Relaxed structures: Ni(001) on GeO2(101) (rutile structure)

The metal film is strained to fit the substrate, and the learned potential PET-MAD placed it. DFT then relaxed the substrate's upper half and the film's two nearest planes, with the rest of the film rigid.

The substrate's slab alone (24 Ge and 48 O atoms), relaxed in r2SCAN+rVV10:
72
Lattice="-5.2505 0 0 0 -13.1929 0 0 0 26.857" pbc="T T F"
O -4.482 -10.248 5.5
O -1.857 -9.539 5.5
O -4.482 -5.85 5.5
O -1.857 -5.141 5.5
O -4.482 -1.453 5.5
O -1.857 -0.744 5.5
Ge -0.709 -10.654 6.359
Ge -3.334 -9.133 6.359
Ge -0.709 -6.256 6.359
Ge -3.334 -4.736 6.359
Ge -0.709 -1.858 6.359
Ge -3.334 -0.338 6.359
O -4.609 -12.402 7.022
O -1.984 -11.783 7.022
O -4.609 -8.004 7.022
O -1.984 -7.385 7.022
O -4.609 -3.606 7.022
O -1.984 -2.987 7.022
O -0.589 -10.092 8.082
O -3.214 -9.696 8.081
O -0.589 -5.695 8.082
O -3.214 -5.298 8.081
O -0.589 -1.297 8.082
O -3.214 -0.901 8.081
Ge -4.697 -13.136 8.756
Ge -2.072 -11.051 8.756
Ge -4.697 -8.738 8.756
Ge -2.072 -6.653 8.756
Ge -4.697 -4.34 8.756
Ge -2.072 -2.256 8.756
O -0.951 -12.339 9.501
O -3.576 -11.848 9.501
O -0.951 -7.941 9.501
O -3.576 -7.451 9.501
O -0.951 -3.543 9.501
O -3.576 -3.053 9.501
O -2.145 -10.14 10.435
O -4.77 -9.65 10.435
O -2.145 -5.742 10.435
O -4.77 -5.252 10.435
O -2.145 -1.344 10.435
O -4.77 -0.854 10.435
Ge -3.648 -10.936 11.18
Ge -1.023 -8.853 11.18
Ge -3.648 -6.539 11.18
Ge -1.023 -4.455 11.18
Ge -3.648 -2.141 11.18
Ge -1.023 -0.058 11.18
O -2.502 -12.288 11.856
O -5.127 -11.899 11.856
O -2.502 -7.89 11.856
O -5.127 -7.502 11.856
O -2.502 -3.493 11.856
O -5.127 -3.104 11.856
O -3.733 -10.209 12.914
O -1.108 -9.58 12.914
O -3.733 -5.811 12.914
O -1.108 -5.182 12.914
O -3.733 -1.414 12.914
O -1.108 -0.784 12.914
Ge -2.361 -12.839 13.579
Ge -4.986 -11.348 13.579
Ge -2.361 -8.441 13.579
Ge -4.986 -6.951 13.579
Ge -2.361 -4.043 13.579
Ge -4.986 -2.553 13.579
O -3.837 -12.452 14.44
O -1.212 -11.735 14.44
O -3.837 -8.054 14.44
O -1.212 -7.337 14.44
O -3.837 -3.656 14.44
O -1.212 -2.939 14.44

The strained film alone (48 Ni atoms), relaxed in r2SCAN+rVV10:
48
Lattice="-5.2505 0 0 0 -13.1929 0 0 0 26.857" pbc="T T F"
Ni -3.38 -12.428 16.634
Ni -1.192 -11.329 16.634
Ni -4.255 -10.23 16.634
Ni -2.067 -9.13 16.634
Ni -5.13 -8.031 16.634
Ni -2.942 -6.931 16.634
Ni -0.755 -5.832 16.634
Ni -3.818 -4.733 16.634
Ni -1.63 -3.633 16.634
Ni -4.693 -2.534 16.634
Ni -2.505 -1.434 16.634
Ni -0.317 -0.335 16.634
Ni -1.849 -12.978 18.36
Ni -4.911 -11.879 18.36
Ni -2.724 -10.78 18.36
Ni -0.536 -9.68 18.36
Ni -3.599 -8.581 18.36
Ni -1.411 -7.481 18.36
Ni -4.474 -6.382 18.36
Ni -2.286 -5.282 18.36
Ni -0.098 -4.183 18.36
Ni -3.161 -3.084 18.36
Ni -0.973 -1.984 18.36
Ni -4.036 -0.885 18.36
Ni -3.381 -12.429 20.17
Ni -1.193 -11.33 20.17
Ni -4.256 -10.23 20.17
Ni -2.068 -9.131 20.17
Ni -5.131 -8.032 20.17
Ni -2.943 -6.932 20.17
Ni -0.755 -5.833 20.17
Ni -3.818 -4.734 20.17
Ni -1.63 -3.634 20.17
Ni -4.693 -2.535 20.17
Ni -2.506 -1.435 20.17
Ni -0.318 -0.336 20.17
Ni -1.849 -12.979 21.903
Ni -4.912 -11.88 21.903
Ni -2.724 -10.78 21.903
Ni -0.537 -9.681 21.903
Ni -3.599 -8.581 21.903
Ni -1.412 -7.482 21.903
Ni -4.474 -6.383 21.903
Ni -2.287 -5.283 21.903
Ni -0.099 -4.184 21.903
Ni -3.162 -3.084 21.903
Ni -0.974 -1.985 21.903
Ni -4.037 -0.886 21.903
